Relaxed structures from a DFT study of an adlayer of SiCl on Rh(211)

They can include metastable forms and reference structures, such as a clean host or a free molecule. Learned potentials proposed many of the starting structures, and made any amorphous part.

A slab (Cl14Rh72Si14), relaxed in rev-vdW-DF2 with the first 36 atoms held:
100
Lattice="10.4379 0 0 -2.0876 10.227 0 0 0 25" pbc="T T F"
Rh 9.394 0.852 6
Rh 7.307 2.557 6
Rh 5.219 4.261 6
Rh 3.131 5.966 6
Rh 1.044 7.67 6
Rh -1.044 9.375 6
Rh 3.479 0 6.778
Rh 1.392 1.704 6.778
Rh -0.696 3.409 6.778
Rh 7.654 5.114 6.778
Rh 5.567 6.818 6.778
Rh 3.479 8.523 6.778
Rh 5.915 0.852 7.556
Rh 3.827 2.557 7.556
Rh 1.74 4.261 7.556
Rh -0.348 5.966 7.556
Rh 8.002 7.67 7.556
Rh 5.915 9.375 7.556
Rh 0 0 8.334
Rh 8.35 1.704 8.334
Rh 6.263 3.409 8.334
Rh 4.175 5.114 8.334
Rh 2.088 6.818 8.334
Rh 0 8.523 8.334
Rh 2.436 0.852 9.112
Rh 0.348 2.557 9.112
Rh 8.698 4.261 9.112
Rh 6.611 5.966 9.112
Rh 4.523 7.67 9.112
Rh 2.436 9.375 9.112
Rh 6.959 0 9.89
Rh 4.871 1.704 9.89
Rh 2.783 3.409 9.89
Rh 0.696 5.114 9.89
Rh -1.392 6.818 9.89
Rh 6.959 8.523 9.89
Rh 9.398 0.863 10.612
Rh 7.318 2.546 10.59
Rh 5.215 4.28 10.608
Rh 3.109 5.968 10.611
Rh 1.032 7.658 10.636
Rh -1.065 9.373 10.603
Rh 1.393 1.717 11.432
Rh -0.682 3.404 11.447
Rh 7.666 5.136 11.434
Rh 3.468 8.514 11.447
Rh 1.373 10.213 11.419
Rh 5.558 6.815 11.452
Rh 5.905 0.822 12.203
Rh 3.85 2.569 12.169
Rh 5.913 9.395 12.183
Rh 1.738 4.258 12.257
Rh -0.35 5.947 12.254
Rh 7.963 7.645 12.279
Rh 6.3 3.427 12.842
Rh 8.304 1.637 12.931
Rh -0.085 8.528 12.937
Rh 8.296 10.185 12.898
Rh 4.141 5.166 12.957
Rh 2.099 6.783 13.002
Rh 2.476 0.796 13.769
Rh 8.693 4.25 13.77
Rh 4.661 7.81 13.837
Rh 2.375 9.313 13.851
Rh 0.368 2.616 14.105
Rh 6.578 5.917 14.083
Rh 5.135 1.75 14.518
Rh 2.908 3.355 14.553
Si 5.103 4.152 14.821
Si 0.803 7.636 14.803
Si 0.633 0.513 15.046
Si 8.744 2.345 15.105
Rh -1.334 6.536 15.14
Rh 7.564 8.891 15.21
Rh 1.131 5.302 15.255
Rh 7.424 0.479 15.371
Si 3.283 8.161 15.615
Si 5.908 7.412 15.704
Si 3.373 1.332 15.827
Si 7.418 4.599 15.793
Si 6.438 2.397 16.29
Si 1.42 3.298 16.31
Si 2.653 6.191 16.751
Si -0.472 5.303 16.919
Si -1.567 8.004 16.895
Cl 4.27 4.775 17.132
Cl 3.639 9.617 17.114
Si 6.828 10.161 17.063
Cl 0.444 8.563 17.318
Cl 9.359 3.186 17.446
Cl 0.383 0.716 17.745
Cl 5.469 7.423 17.72
Cl 7.261 5.185 17.839
Cl 3.391 1.07 17.858
Cl 6.119 2.387 18.334
Cl 1.773 3.421 18.393
Cl 2.579 6.716 18.78
Cl -0.275 5.671 18.944
Cl 8.295 8.024 18.902
Cl 8.153 0.049 19.007

A slab (Cl14Rh72Si14), relaxed in rev-vdW-DF2 with the first 36 atoms held:
100
Lattice="10.4379 0 0 -2.0876 10.227 0 0 0 25" pbc="T T F"
Rh 9.394 0.852 6
Rh 7.307 2.557 6
Rh 5.219 4.261 6
Rh 3.131 5.966 6
Rh 1.044 7.67 6
Rh -1.044 9.375 6
Rh 3.479 0 6.778
Rh 1.392 1.704 6.778
Rh -0.696 3.409 6.778
Rh 7.654 5.114 6.778
Rh 5.567 6.818 6.778
Rh 3.479 8.523 6.778
Rh 5.915 0.852 7.556
Rh 3.827 2.557 7.556
Rh 1.74 4.261 7.556
Rh -0.348 5.966 7.556
Rh 8.002 7.67 7.556
Rh 5.915 9.375 7.556
Rh 0 0 8.334
Rh 8.35 1.704 8.334
Rh 6.263 3.409 8.334
Rh 4.175 5.114 8.334
Rh 2.088 6.818 8.334
Rh 0 8.523 8.334
Rh 2.436 0.852 9.112
Rh 0.348 2.557 9.112
Rh 8.698 4.261 9.112
Rh 6.611 5.966 9.112
Rh 4.523 7.67 9.112
Rh 2.436 9.375 9.112
Rh 6.959 0 9.89
Rh 4.871 1.704 9.89
Rh 2.783 3.409 9.89
Rh 0.696 5.114 9.89
Rh -1.392 6.818 9.89
Rh 6.959 8.523 9.89
Rh 9.392 0.85 10.59
Rh 7.306 2.549 10.586
Rh 5.213 4.264 10.629
Rh 3.129 5.952 10.629
Rh 1.046 7.66 10.617
Rh -1.066 9.38 10.604
Rh 3.474 0.001 11.433
Rh -0.684 3.417 11.427
Rh 7.67 5.111 11.406
Rh 5.555 6.816 11.438
Rh 3.475 8.515 11.441
Rh 1.377 1.709 11.467
Rh 5.894 0.821 12.246
Rh 3.818 2.545 12.204
Rh 1.744 4.253 12.235
Rh -0.327 5.944 12.22
Rh 7.978 7.669 12.207
Rh 5.897 9.381 12.248
Rh 8.33 1.683 12.837
Rh 10.373 0.004 12.947
Rh 6.287 3.389 12.905
Rh -0.011 8.554 12.929
Rh 4.15 5.101 13.034
Rh 2.127 6.778 12.964
Rh 6.575 5.896 13.724
Rh 8.648 4.217 13.843
Rh 2.375 0.788 13.861
Rh 4.615 7.676 13.891
Rh 2.447 9.301 13.897
Rh 0.288 2.511 13.963
Rh -1.389 6.827 14.521
Rh 4.999 1.734 14.612
Rh 2.861 3.424 14.633
Si 0.872 7.584 14.831
Rh 7.283 0.246 14.921
Rh 0.802 5.22 14.935
Rh 7.085 8.561 14.929
Si -1.152 9.461 14.907
Si 5.367 4.076 14.964
Si 8.636 2.183 15.067
Si 3.197 7.95 15.654
Si 5.668 6.871 15.81
Si 3.136 1.464 15.891
Si 1.024 3.232 16.067
Si 9.095 5.05 16.058
Si 5.824 0.9 16.549
Si 7.936 7.176 16.617
Si 2.228 5.974 16.675
Si 6.517 9.946 16.724
Si 6.775 4.915 16.804
Cl 0.179 8.534 16.764
Cl 0.118 0.441 17.179
Cl 8.489 2.645 17.182
Cl 3.663 4.546 17.366
Cl 3.001 9.323 17.513
Cl 4.973 7.261 17.811
Cl 2.894 1.053 17.896
Cl 0.952 3.2 18.145
Cl -0.866 5.406 18.095
Cl 5.758 1.974 18.313
Cl 1.827 6.634 18.644
Cl 8.083 7.872 18.573
Cl 5.924 10.052 18.73
Cl 6.548 4.815 18.895

A slab (Cl14Rh72Si14), relaxed in rev-vdW-DF2 with the first 36 atoms held:
100
Lattice="10.4379 0 0 -2.0876 10.227 0 0 0 25" pbc="T T F"
Rh 9.394 0.852 6
Rh 7.307 2.557 6
Rh 5.219 4.261 6
Rh 3.131 5.966 6
Rh 1.044 7.67 6
Rh -1.044 9.375 6
Rh 3.479 0 6.778
Rh 1.392 1.704 6.778
Rh -0.696 3.409 6.778
Rh 7.654 5.114 6.778
Rh 5.567 6.818 6.778
Rh 3.479 8.523 6.778
Rh 5.915 0.852 7.556
Rh 3.827 2.557 7.556
Rh 1.74 4.261 7.556
Rh -0.348 5.966 7.556
Rh 8.002 7.67 7.556
Rh 5.915 9.375 7.556
Rh 0 0 8.334
Rh 8.35 1.704 8.334
Rh 6.263 3.409 8.334
Rh 4.175 5.114 8.334
Rh 2.088 6.818 8.334
Rh 0 8.523 8.334
Rh 2.436 0.852 9.112
Rh 0.348 2.557 9.112
Rh 8.698 4.261 9.112
Rh 6.611 5.966 9.112
Rh 4.523 7.67 9.112
Rh 2.436 9.375 9.112
Rh 6.959 0 9.89
Rh 4.871 1.704 9.89
Rh 2.783 3.409 9.89
Rh 0.696 5.114 9.89
Rh -1.392 6.818 9.89
Rh 6.959 8.523 9.89
Rh 9.392 0.863 10.609
Rh 7.313 2.55 10.569
Rh 5.207 4.281 10.62
Rh 3.116 5.962 10.6
Rh 1.027 7.659 10.649
Rh -1.067 9.37 10.616
Rh 1.392 1.715 11.403
Rh -0.67 3.419 11.424
Rh 7.671 5.143 11.422
Rh 1.37 10.194 11.44
Rh 5.543 6.819 11.48
Rh 3.459 8.515 11.456
Rh 5.901 0.818 12.139
Rh 3.862 2.554 12.232
Rh 5.883 9.399 12.216
Rh 1.77 4.268 12.254
Rh -0.352 5.951 12.261
Rh 7.942 7.648 12.28
Rh 6.318 3.451 12.827
Rh 8.306 1.684 12.883
Rh 8.25 10.186 12.905
Rh 4.158 5.146 13.006
Rh 2.158 6.779 12.977
Rh -0.131 8.507 12.987
Rh 2.42 0.793 13.707
Rh 8.724 4.231 13.749
Rh 0.433 2.635 13.844
Rh 4.57 7.817 13.875
Rh 6.646 5.892 14.128
Rh 2.286 9.303 14.088
Rh 5.47 1.652 14.521
Si 0.825 7.367 14.701
Rh 2.985 3.175 14.753
Si 5.145 4.044 14.816
Si 0.608 0.638 15.054
Si 8.966 2.347 15.099
Rh 7.902 0.289 15.212
Rh 8.041 8.682 15.188
Rh -1.147 6.272 15.343
Si 3.671 0.918 15.606
Rh 1.431 5.176 15.604
Si 6.06 7.581 15.555
Si 7.455 4.434 15.809
Si 3.416 8.376 15.821
Si 6.746 2.067 16.336
Si 2.697 3.709 16.975
Si 7.063 9.94 17.026
Si -0.275 5.039 17.111
Si 2.371 6.659 17.052
Si -1.328 7.777 17.053
Cl 0.674 0.583 17.547
Cl 9.669 2.991 17.454
Cl 4.56 4.422 17.616
Cl 5.65 7.25 17.555
Cl 3.731 9.484 17.563
Cl 3.533 1.047 17.663
Cl 0.693 8.356 17.693
Cl 7.457 4.995 17.883
Cl 6.499 2.117 18.39
Cl 2.044 3.26 18.922
Cl 8.451 7.812 19.023
Cl 6.451 10.095 19.011
Cl -0.11 5.44 19.138
Cl 2.859 6.623 19.079
